Relaxed surfaces of CsSbTi2O6 (R3)

Miller indices refer to the conventional cell with roughly a = 5.2 Å, c = 22.4 Å. A slab's termination, or an adsorbate's site, needn't be the most stable one. Unless it was free, the lattice is the bulk crystal's, which may come from another functional.

A (0001) slab (2 Cs, 12 O, 2 Sb and 4 Ti atoms), relaxed in r2SCAN with the first 5 atoms held:
20
Lattice="5.2185 0 0 -2.6093 4.5194 0 0 0 28.9765" pbc="T T F"
Cs 0 0 13.158
Sb 0 3.013 15.818
O 1.725 0.016 16.685
O 4.342 1.486 16.685
O 1.76 3.017 16.685
Sb 0 0 8.356
O 1.735 0 9.299
O -0.867 1.502 9.299
O 1.742 3.017 9.299
Ti 2.609 1.506 10.482
Ti 0 3.013 10.482
O 3.06 0 11.46
O 1.079 1.869 11.46
O -1.53 2.65 11.46
Ti 0 0 17.886
Ti 2.609 1.506 17.884
O 3.674 0.34 18.855
O 1.067 1.167 18.855
O 3.087 3.012 18.855
Cs 0 3.013 20.589
